Relaxed point defects in CdBeSe2 (Pna21)

Each is one defect in a periodic cell, named by the atoms that it adds and removes. Nearby atoms may have rearranged, and its site needn't be the most stable one. Unless it was free, the lattice is the bulk crystal's, which may come from another functional.

Mn in place of one Be atom (Be15Cd16MnSe32, charge +3, atomic moments summing to 2.4 μB), relaxed in HSE06:
64
Lattice="-6.7872 -8.0318 6.525 6.7872 -8.0318 6.525 -6.7872 8.0318 6.525" pbc="T T T"
Cd -0.604 -0.995 3.27
Se -2.672 2.791 3.908
Se 0.346 -3.238 4.303
Se -3.031 -0.779 4.302
Cd -6.164 -7.136 6.495
Cd 0.632 -7.047 6.51
Cd -2.691 -5.089 6.509
Cd 3.922 -5.012 6.498
Be 0.483 -3.015 6.52
Be -2.821 -0.942 6.505
Cd -6.131 1.069 6.513
Cd -2.796 3.044 6.54
Be -6.291 5.022 6.518
Mn -6.262 -2.971 6.591
Se -3.91 -2.798 7.202
Se -0.7 -1.209 7.152
Se 3.038 -7.258 7.568
Se -3.761 -7.249 7.561
Se -7.232 -4.963 7.615
Se -0.309 -4.811 7.568
Se -3.736 0.778 7.559
Se -7.154 3.252 7.566
Cd -0.68 -8.897 9.737
Cd -4.034 -11.076 9.774
Cd 2.872 -11.052 9.753
Be -3.893 -7.018 9.79
Be 2.906 -7.026 9.793
Be -0.478 -5.015 9.796
Cd -0.605 -0.992 9.791
Be -3.879 1.002 9.789
Be -7.272 3.007 9.794
Be -7.311 -5.065 9.864
Cd -3.967 -3.051 9.887
Cd -7.414 -0.964 9.884
Se -6.041 -6.821 10.425
Se 0.755 -6.796 10.411
Se -2.632 -5.265 10.406
Se -6.028 1.234 10.399
Se -9.43 2.786 10.402
Se -2.651 2.789 10.404
Se 0.345 -11.209 10.655
Se -3.08 -8.827 10.807
Se -6.436 -3.241 10.812
Se 0.348 -3.226 10.824
Se -9.862 -0.789 10.824
Se -3.026 -0.77 10.825
Be -3.034 -9.013 13.015
Cd -6.183 -7.025 13.05
Cd -2.773 -4.995 13.031
Be -6.309 -2.994 13.056
Be -9.716 -1.013 13.053
Be -2.904 -1.002 13.051
Se -4.146 -2.796 13.649
Se -7.546 -1.209 13.642
Se -4.147 -10.822 13.677
Se -0.878 -9.081 13.71
Se -10.934 -2.794 13.672
Se -0.763 -1.254 13.686
Se -3.757 -7.216 14.09
Se -7.143 -4.795 14.084
Cd -4.024 -11.069 16.317
Be -3.885 -7.02 16.324
Be -7.306 -5.074 16.299
Se -6.043 -6.804 16.931

Mn in place of one Be atom (Be15Cd16MnSe32, charge -1, atomic moments summing to 4.1 μB), relaxed in HSE06:
64
Lattice="-6.7872 -8.0318 6.525 6.7872 -8.0318 6.525 -6.7872 8.0318 6.525" pbc="T T T"
Cd -0.625 -0.99 3.274
Se -2.669 2.782 3.915
Se 0.34 -3.241 4.299
Se -3.042 -0.771 4.331
Cd -6.164 -7.118 6.505
Cd 0.631 -7.056 6.523
Cd -2.698 -5.044 6.523
Cd 3.944 -5.015 6.507
Mn -6.279 -2.992 6.512
Be 0.508 -2.996 6.53
Cd -6.159 1.025 6.526
Cd -2.852 3.034 6.535
Be -6.314 5.027 6.533
Be -2.818 -0.996 6.561
Se -3.894 -2.802 7.236
Se -0.682 -1.201 7.154
Se 3.032 -7.273 7.586
Se -3.741 -7.244 7.571
Se -7.243 -5.002 7.63
Se -0.284 -4.801 7.572
Se -3.742 0.766 7.577
Se -7.136 3.246 7.57
Cd 2.853 -11.048 9.735
Cd -0.656 -8.972 9.727
Cd -4.01 -11.056 9.811
Be -3.873 -7.024 9.803
Be 2.91 -7.025 9.822
Be -7.307 -5.098 9.834
Be -0.461 -5.043 9.8
Cd -0.602 -0.982 9.804
Be -3.873 1.028 9.803
Be -7.264 2.995 9.803
Cd -3.955 -3.04 9.882
Cd -7.445 -0.956 9.867
Se -6.026 -6.831 10.418
Se 0.758 -6.819 10.419
Se -2.61 -5.275 10.416
Se -6.021 1.233 10.42
Se -9.413 2.784 10.415
Se -2.636 2.8 10.393
Se 0.353 -11.256 10.566
Se -3.061 -8.801 10.834
Se -6.447 -3.254 10.765
Se 0.344 -3.246 10.824
Se -9.896 -0.759 10.838
Se -3.034 -0.744 10.835
Cd -6.186 -7.026 13.031
Cd -2.774 -4.994 13.045
Be -6.32 -3.005 12.999
Be -2.975 -8.965 13.076
Be -9.721 -1.003 13.055
Be -2.918 -1.011 13.055
Se -4.159 -2.792 13.61
Se -7.553 -1.218 13.604
Se -4.137 -10.8 13.663
Se -0.871 -9.064 13.746
Se -10.955 -2.774 13.686
Se -0.767 -1.249 13.676
Se -7.186 -4.799 14.005
Se -3.802 -7.189 14.102
Be -7.289 -5.037 16.22
Cd -4.002 -11.063 16.312
Be -3.903 -6.992 16.335
Se -6.053 -6.78 16.928

Mn in place of one Be atom (Be15Cd16MnSe32, charge -3, atomic moments summing to 2.4 μB), relaxed in HSE06:
64
Lattice="-6.7872 -8.0318 6.525 6.7872 -8.0318 6.525 -6.7872 8.0318 6.525" pbc="T T T"
Cd -0.569 -0.952 3.164
Se -2.665 2.824 3.854
Se -3.013 -0.754 4.171
Se 0.31 -3.24 4.271
Cd -6.436 -6.551 6.354
Be -2.93 -1.006 6.394
Cd 0.712 -6.997 6.495
Mn -6.515 -3.572 6.466
Be 0.439 -2.996 6.53
Cd -6.298 0.936 6.534
Cd -2.874 3.023 6.494
Be -6.32 5.095 6.527
Cd -2.866 -5.046 6.601
Se -4.11 -2.746 6.922
Se -0.837 -1.279 7.141
Se 3.152 -7.101 7.452
Se -0.374 -4.818 7.545
Se -3.818 0.749 7.462
Se -7.151 3.273 7.543
Se -3.868 -7.289 7.571
Se -6.134 -4.762 8.426
Cd -4.189 -3.194 9.603
Be 2.937 -7.001 9.683
Be -3.921 0.953 9.72
Cd -4.01 -11.138 9.815
Cd 2.764 -11.086 9.836
Cd -0.639 -9.007 9.831
Be -3.918 -7.047 9.812
Be -0.489 -5.073 9.792
Cd -7.455 -1.061 9.759
Cd -0.726 -1.075 9.791
Be -7.309 2.989 9.782
Be -7.223 -5.072 10.196
Se -2.708 2.7 10.296
Se 0.777 -6.823 10.394
Se -2.629 -5.28 10.423
Se -6.083 1.186 10.359
Se -9.452 2.766 10.436
Se 0.276 -11.351 10.58
Se -6.025 -6.936 10.705
Se -3.071 -8.856 10.823
Se 0.352 -3.265 10.815
Se -3.163 -0.886 10.761
Se -9.87 -0.774 10.84
Se -6.507 -3.137 11.098
Cd -2.155 -12.768 13.025
Cd -2.808 -4.905 13.031
Be -2.913 -0.959 13.043
Be -2.973 -9.023 13.079
Be -9.727 -0.966 13.101
Be -6.346 -2.883 13.219
Cd -6.178 -7.137 13.318
Se -4.222 -10.786 13.646
Se -0.724 -1.111 13.582
Se -0.857 -9.277 13.666
Se -10.95 -2.78 13.681
Se -4.144 -2.727 13.728
Se -7.557 -1.092 13.731
Se -7.224 -4.779 13.987
Se -3.679 -7.174 14.072
Be -7.373 -5.102 16.145
Cd -4.023 -11.024 16.243
Be -3.896 -7.027 16.291
Se -6.099 -6.903 16.666
